Relaxed structures from a DFT study of SiH4 adsorbed on GaN(10-10), with one F on each top Ga and one H on each top N

They can include metastable forms and reference structures, such as a clean host or a free molecule. Learned potentials proposed many of the starting structures, and made any amorphous part.

A slab (F12Ga48H16N48Si), relaxed in r2SCAN+rVV10 with the first 60 atoms held:
125
Lattice="10.8451 0 0 -4.9375 9.0948 0 0 0 29" pbc="T T F"
F 1.775 0.061 5
F 4.566 1.577 5.001
F 7.358 3.093 5.001
F -0.695 4.609 5
F 2.098 6.124 5
F 4.889 7.641 5
H 8.356 1.256 5.646
H 0.303 2.772 5.646
H 3.095 4.287 5.646
H 5.887 5.803 5.646
H -2.166 7.319 5.646
H 0.626 8.835 5.646
Ga 1.409 0.735 6.594
N 8.537 0.923 6.599
Ga 4.201 2.25 6.594
N 0.484 2.439 6.599
Ga 6.993 3.766 6.594
N 3.276 3.954 6.599
Ga -1.06 5.282 6.594
N 6.068 5.47 6.599
Ga 1.732 6.798 6.594
N -1.985 6.986 6.599
Ga 4.524 8.314 6.594
N 0.807 8.502 6.599
Ga 6.811 0.772 7.478
N 3.098 0.953 7.52
Ga -1.242 2.288 7.478
N 5.89 2.469 7.52
Ga 1.55 3.803 7.478
N -2.163 3.984 7.52
Ga 4.343 5.319 7.478
N 0.629 5.5 7.52
Ga -3.711 6.835 7.478
N 3.421 7.016 7.52
Ga -0.918 8.351 7.478
N -4.632 8.532 7.52
Ga 0 0 9.345
N 7.122 0.199 9.311
Ga 2.792 1.516 9.345
N -0.931 1.714 9.311
Ga 5.585 3.031 9.345
N 1.862 3.23 9.311
Ga -2.469 4.547 9.345
N 4.654 4.746 9.312
Ga 0.324 6.063 9.345
N -3.399 6.262 9.311
Ga 3.116 7.579 9.345
N -0.607 7.777 9.311
Ga 5.423 0 10.237
Ga 8.214 1.516 10.238
Ga 0.162 3.032 10.237
Ga 2.954 4.548 10.237
Ga 5.746 6.063 10.238
Ga -2.307 7.579 10.237
N 1.7 0.198 10.264
N 4.492 1.714 10.264
N 7.284 3.23 10.265
N -0.769 4.745 10.264
N 2.023 6.261 10.264
N 4.816 7.777 10.264
Ga 1.396 0.758 12.096
N 8.519 0.956 12.069
Ga 4.186 2.274 12.095
N 0.467 2.471 12.069
Ga 6.98 3.79 12.096
N 3.258 3.987 12.069
Ga -1.072 5.306 12.095
N 6.05 5.503 12.069
Ga 1.719 6.822 12.096
N -2.002 7.019 12.069
Ga 4.512 8.338 12.096
N 0.789 8.534 12.069
Ga 6.818 0.758 12.986
N 3.096 0.956 13.023
Ga -1.234 2.275 12.987
N 5.886 2.47 13.016
Ga 1.557 3.79 12.988
N -2.163 3.988 13.018
Ga 4.349 5.306 12.987
N 0.628 5.504 13.022
Ga -3.703 6.822 12.987
N 3.42 7.02 13.022
Ga -0.911 8.338 12.988
N -4.634 8.535 13.022
N 7.125 0.194 14.811
N -0.927 1.71 14.811
Ga 5.572 3.045 14.846
N 1.862 3.227 14.812
N 4.655 4.744 14.811
N -3.396 6.259 14.811
N -0.604 7.775 14.812
Ga -0.007 0.014 14.854
Ga 2.783 1.531 14.855
Ga -2.475 4.562 14.85
Ga 0.316 6.079 14.854
Ga 3.108 7.593 14.854
N 1.718 0.165 15.732
Ga 8.225 1.498 15.729
N 4.509 1.682 15.731
Ga 0.171 3.01 15.739
N 7.298 3.196 15.706
Ga 2.965 4.525 15.736
N -0.75 4.714 15.728
Ga 5.76 6.039 15.736
N 2.041 6.229 15.732
Ga -2.294 7.557 15.737
N 4.834 7.743 15.732
Ga 0.498 9.075 15.736
H 1.537 0.498 16.685
H 4.335 2.018 16.685
H 7.127 3.51 16.666
H -0.939 5.037 16.683
H 1.86 6.562 16.685
H 4.655 8.074 16.686
F 8.591 0.838 17.334
F 0.546 2.333 17.331
F 3.333 3.861 17.333
F 6.128 5.381 17.338
F -1.932 6.891 17.335
F 0.867 8.407 17.332
H 8.778 3.751 18.262
H 6.657 2.713 18.69
Si 7.874 3.266 19.341
H 8.56 2.211 20.113
H 7.501 4.408 20.201

A slab (F12Ga48H16N48Si), relaxed in r2SCAN+rVV10 with the first 60 atoms held:
125
Lattice="10.8451 0 0 -4.9375 9.0948 0 0 0 29" pbc="T T F"
F 1.775 0.061 5
F 4.566 1.577 5.001
F 7.358 3.093 5.001
F -0.695 4.609 5
F 2.098 6.124 5
F 4.889 7.641 5
H 8.356 1.256 5.646
H 0.303 2.772 5.646
H 3.095 4.287 5.646
H 5.887 5.803 5.646
H -2.166 7.319 5.646
H 0.626 8.835 5.646
Ga 1.409 0.735 6.594
N 8.537 0.923 6.599
Ga 4.201 2.25 6.594
N 0.484 2.439 6.599
Ga 6.993 3.766 6.594
N 3.276 3.954 6.599
Ga -1.06 5.282 6.594
N 6.068 5.47 6.599
Ga 1.732 6.798 6.594
N -1.985 6.986 6.599
Ga 4.524 8.314 6.594
N 0.807 8.502 6.599
Ga 6.811 0.772 7.478
N 3.098 0.953 7.52
Ga -1.242 2.288 7.478
N 5.89 2.469 7.52
Ga 1.55 3.803 7.478
N -2.163 3.984 7.52
Ga 4.343 5.319 7.478
N 0.629 5.5 7.52
Ga -3.711 6.835 7.478
N 3.421 7.016 7.52
Ga -0.918 8.351 7.478
N -4.632 8.532 7.52
Ga 0 0 9.345
N 7.122 0.199 9.311
Ga 2.792 1.516 9.345
N -0.931 1.714 9.311
Ga 5.585 3.031 9.345
N 1.862 3.23 9.311
Ga -2.469 4.547 9.345
N 4.654 4.746 9.312
Ga 0.324 6.063 9.345
N -3.399 6.262 9.311
Ga 3.116 7.579 9.345
N -0.607 7.777 9.311
Ga 5.423 0 10.237
Ga 8.214 1.516 10.238
Ga 0.162 3.032 10.237
Ga 2.954 4.548 10.237
Ga 5.746 6.063 10.238
Ga -2.307 7.579 10.237
N 1.7 0.198 10.264
N 4.492 1.714 10.264
N 7.284 3.23 10.265
N -0.769 4.745 10.264
N 2.023 6.261 10.264
N 4.816 7.777 10.264
Ga 1.396 0.759 12.096
N 8.519 0.955 12.069
Ga 4.188 2.274 12.096
N 0.466 2.471 12.069
Ga 6.978 3.79 12.095
N 3.259 3.987 12.068
Ga -1.073 5.306 12.095
N 6.049 5.503 12.07
Ga 1.72 6.822 12.095
N -2.003 7.019 12.069
Ga 4.511 8.337 12.096
N 0.79 8.535 12.069
Ga 6.818 0.759 12.988
N 3.096 0.956 13.021
Ga -1.235 2.274 12.986
N 5.888 2.472 13.023
Ga 1.558 3.791 12.986
N 8.678 3.986 13.016
Ga 4.349 5.306 12.988
N 0.629 5.504 13.017
Ga -3.703 6.822 12.986
N 3.42 7.02 13.023
Ga -0.911 8.338 12.986
N -4.633 8.535 13.022
N 7.125 0.196 14.813
N -0.928 1.709 14.81
N 1.865 3.226 14.81
Ga 8.365 4.561 14.846
N 4.654 4.743 14.813
Ga 0.317 6.079 14.849
N -3.398 6.259 14.811
N -0.605 7.775 14.811
Ga -0.007 0.014 14.854
Ga 2.785 1.53 14.854
Ga 5.575 3.047 14.856
Ga 3.108 7.595 14.855
N 1.719 0.164 15.732
Ga 8.228 1.496 15.738
N 4.51 1.681 15.733
Ga 0.172 3.013 15.728
N 7.302 3.198 15.731
Ga 2.963 4.526 15.738
N -0.753 4.712 15.703
Ga 5.758 6.041 15.736
N 2.041 6.23 15.73
Ga -2.293 7.554 15.736
N 4.834 7.745 15.733
Ga 0.498 9.073 15.736
H 1.539 0.495 16.686
H 4.329 2.014 16.686
H 7.128 3.534 16.685
H -0.926 5.024 16.665
H 1.853 6.555 16.685
H 4.653 8.078 16.686
F 8.597 0.826 17.332
F 0.539 2.352 17.331
F 3.331 3.851 17.332
F 6.124 5.375 17.333
F -1.929 6.894 17.337
F 0.859 8.406 17.334
H 0.56 5.216 18.388
H -1.56 4.103 18.573
Si -0.422 4.653 19.357
H 0.218 3.575 20.137
H -0.909 5.737 20.235

A slab (F12Ga48H16N48Si), relaxed in r2SCAN+rVV10 with the first 60 atoms held:
125
Lattice="10.8451 0 0 -4.9375 9.0948 0 0 0 29" pbc="T T F"
F 1.775 0.061 5
F 4.566 1.577 5.001
F 7.358 3.093 5.001
F -0.695 4.609 5
F 2.098 6.124 5
F 4.889 7.641 5
H 8.356 1.256 5.646
H 0.303 2.772 5.646
H 3.095 4.287 5.646
H 5.887 5.803 5.646
H -2.166 7.319 5.646
H 0.626 8.835 5.646
Ga 1.409 0.735 6.594
N 8.537 0.923 6.599
Ga 4.201 2.25 6.594
N 0.484 2.439 6.599
Ga 6.993 3.766 6.594
N 3.276 3.954 6.599
Ga -1.06 5.282 6.594
N 6.068 5.47 6.599
Ga 1.732 6.798 6.594
N -1.985 6.986 6.599
Ga 4.524 8.314 6.594
N 0.807 8.502 6.599
Ga 6.811 0.772 7.478
N 3.098 0.953 7.52
Ga -1.242 2.288 7.478
N 5.89 2.469 7.52
Ga 1.55 3.803 7.478
N -2.163 3.984 7.52
Ga 4.343 5.319 7.478
N 0.629 5.5 7.52
Ga -3.711 6.835 7.478
N 3.421 7.016 7.52
Ga -0.918 8.351 7.478
N -4.632 8.532 7.52
Ga 0 0 9.345
N 7.122 0.199 9.311
Ga 2.792 1.516 9.345
N -0.931 1.714 9.311
Ga 5.585 3.031 9.345
N 1.862 3.23 9.311
Ga -2.469 4.547 9.345
N 4.654 4.746 9.312
Ga 0.324 6.063 9.345
N -3.399 6.262 9.311
Ga 3.116 7.579 9.345
N -0.607 7.777 9.311
Ga 5.423 0 10.237
Ga 8.214 1.516 10.238
Ga 0.162 3.032 10.237
Ga 2.954 4.548 10.237
Ga 5.746 6.063 10.238
Ga -2.307 7.579 10.237
N 1.7 0.198 10.264
N 4.492 1.714 10.264
N 7.284 3.23 10.265
N -0.769 4.745 10.264
N 2.023 6.261 10.264
N 4.816 7.777 10.264
Ga 1.396 0.759 12.096
N 8.519 0.955 12.069
Ga 4.188 2.274 12.096
N 0.466 2.471 12.069
Ga 6.978 3.79 12.095
N 3.259 3.987 12.069
Ga -1.073 5.305 12.095
N 6.05 5.503 12.07
Ga 1.72 6.822 12.095
N -2.003 7.019 12.069
Ga 4.512 8.337 12.096
N 0.79 8.535 12.069
Ga 6.818 0.759 12.988
N 3.096 0.956 13.022
Ga -1.235 2.274 12.986
N 5.888 2.472 13.023
Ga 1.558 3.791 12.986
N 8.678 3.986 13.016
Ga 4.349 5.306 12.988
N 0.629 5.504 13.018
Ga -3.703 6.822 12.987
N 3.42 7.02 13.022
Ga -0.911 8.338 12.986
N -4.633 8.535 13.022
N 7.125 0.196 14.812
N -0.928 1.71 14.81
N 1.865 3.226 14.811
Ga 8.364 4.561 14.846
N 4.654 4.742 14.813
Ga 0.317 6.078 14.85
N -3.398 6.259 14.811
N -0.604 7.774 14.81
Ga -0.007 0.014 14.854
Ga 2.785 1.53 14.854
Ga 5.575 3.046 14.855
Ga 3.108 7.595 14.854
N 1.719 0.164 15.733
Ga 8.228 1.496 15.737
N 4.51 1.68 15.732
Ga 0.172 3.013 15.729
N 7.301 3.198 15.731
Ga 2.963 4.526 15.739
N -0.755 4.712 15.706
Ga 5.757 6.041 15.736
N 2.042 6.23 15.728
Ga -2.293 7.554 15.736
N 4.833 7.745 15.732
Ga 0.498 9.072 15.737
H 1.54 0.495 16.686
H 4.329 2.014 16.685
H 7.127 3.533 16.685
H -0.926 5.026 16.666
H 1.853 6.553 16.683
H 4.652 8.078 16.685
F 8.597 0.827 17.332
F 0.538 2.353 17.333
F 3.337 3.848 17.331
F 6.125 5.376 17.333
F -1.925 6.896 17.337
F 0.86 8.406 17.335
H 0.717 5.26 18.276
H -1.406 4.217 18.682
Si -0.195 4.768 19.345
H 0.485 3.709 20.118
H -0.577 5.905 20.209
